Relaxed structures: BaHf0.75Ti0.25O3/BaSnO3 on BaSn0.75Ge0.25O3(001)

Each layer is strained to the substrate's lattice, and an alloy is one ordered cell. In a superlattice, the layers' middles were held while the interfaces relaxed.

Bulk BaSnO3, strained in its (001) plane, started from a⁻a⁻c⁻ tilts (BaSnO3), relaxed in r2SCAN:
{"group": "C2/c", "cell": {"a": 10.133, "b": 5.767, "c": 5.767, "beta": 124.69}, "sites": [["Ba", "4e", 0, 0.25, 0.75], ["O", "4e", 0, 0.2499, 0.25], ["O", "8f", 0.2499, 0.4998, 0.7501], ["Sn", "4d", 0.25, 0.25, 0.5]]}

A superlattice of the two layers (24 Ba, 8 Hf, 72 O, 13 Sn and 3 Ti atoms), relaxed in r2SCAN:
120
Lattice="5.767 0 0 0 5.767 0 0 0 49.984" pbc="T T T"
O 1.446 1.448 0.02
O 4.316 1.443 0.02
Sn 2.884 2.88 0.036
O 1.452 4.318 0.02
O 4.321 4.313 0.02
Hf 0 5.763 0.001
Ba 0 2.88 2.124
O 0.001 5.765 2.093
Ba 2.883 5.764 2.124
O 2.884 2.882 2.165
O 1.486 1.472 4.17
O 4.294 1.485 4.17
Ti 2.884 2.882 4.17
O 1.473 4.28 4.169
O 4.281 4.293 4.169
Hf 0 5.765 4.165
O 0 0 6.235
Ba 2.883 -0.001 6.206
Ba 0 2.883 6.206
O 2.883 2.883 6.18
Hf 0 0 8.329
O 4.237 1.357 8.329
O 1.357 1.53 8.329
Hf 2.884 2.883 8.329
O 4.41 4.237 8.329
O 1.53 4.41 8.329
O 0 0 10.425
Ba 2.884 0 10.452
Ba 0 2.883 10.452
O 2.883 2.884 10.478
Hf 0 0 12.494
O 1.493 1.467 12.494
O 4.3 1.493 12.494
Ti 2.884 2.883 12.494
O 1.467 4.274 12.494
O 4.274 4.3 12.494
Ba 2.883 0 14.535
Ba 0 2.884 14.535
O 2.884 2.883 14.51
O 0 0 14.563
Hf 0 0 16.664
O 4.236 1.356 16.663
O 1.356 1.531 16.663
Hf 2.884 2.884 16.661
O 4.412 4.236 16.663
O 1.531 4.412 16.663
O 0.001 0.001 18.766
Ba 2.884 0 18.793
Ba 0.001 2.884 18.793
O 2.884 2.884 18.816
Hf 0.001 0 20.836
O 1.487 1.474 20.826
O 4.294 1.487 20.826
Ti 2.884 2.884 20.822
O 1.474 4.281 20.826
O 4.281 4.294 20.826
O 2.884 2.884 22.844
O 0 0.001 22.909
Ba 2.884 0 22.887
Ba 0 2.884 22.887
Sn 0 0 24.982
O 1.442 1.444 24.965
O 4.323 1.442 24.966
Sn 2.884 2.884 24.953
O 1.444 4.325 24.965
O 4.326 4.323 24.966
O 0.001 0 27.059
Ba 2.884 0 27.056
Ba 0 2.884 27.056
O 2.883 2.884 27.053
Sn 0 0 29.148
O 1.442 1.441 29.144
O 4.326 1.442 29.143
Sn 2.884 2.884 29.14
O 1.441 4.326 29.144
O 4.326 4.326 29.143
Ba 2.884 0 31.232
O 5.766 0 31.233
Ba 0 2.884 31.232
O 2.884 2.883 31.231
Sn 0 0 33.32
O 1.441 1.442 33.32
O 4.325 1.441 33.321
Sn 2.884 2.883 33.32
O 1.442 4.326 33.32
O 4.326 4.325 33.321
O 0.001 0 35.403
Ba 2.884 0 35.403
Ba 0 2.883 35.403
O 2.883 2.883 35.403
Sn 0 0 37.486
O 1.441 1.442 37.487
O 4.325 1.441 37.485
Sn 2.884 2.883 37.486
O 1.442 4.326 37.487
O 4.326 4.325 37.485
Ba 2.883 0 39.569
O 5.766 0 39.569
Ba 0 2.883 39.569
O 2.884 2.883 39.569
O 1.441 1.441 41.651
O 4.325 1.44 41.652
Sn 2.884 2.883 41.653
O 1.442 4.325 41.652
O 4.326 4.324 41.653
Sn 0 5.766 41.65
Ba 0 2.881 43.733
O 2.883 2.881 43.735
O 0.001 5.766 43.732
Ba 2.884 5.765 43.733
O 1.444 1.437 45.821
O 4.328 1.441 45.82
Sn 2.884 2.88 45.822
O 1.44 4.32 45.819
O 4.323 4.324 45.819
Sn 0 5.764 45.812
Ba 0 2.879 47.89
O 2.884 2.88 47.903
O 0 5.762 47.889
Ba 2.884 5.763 47.89
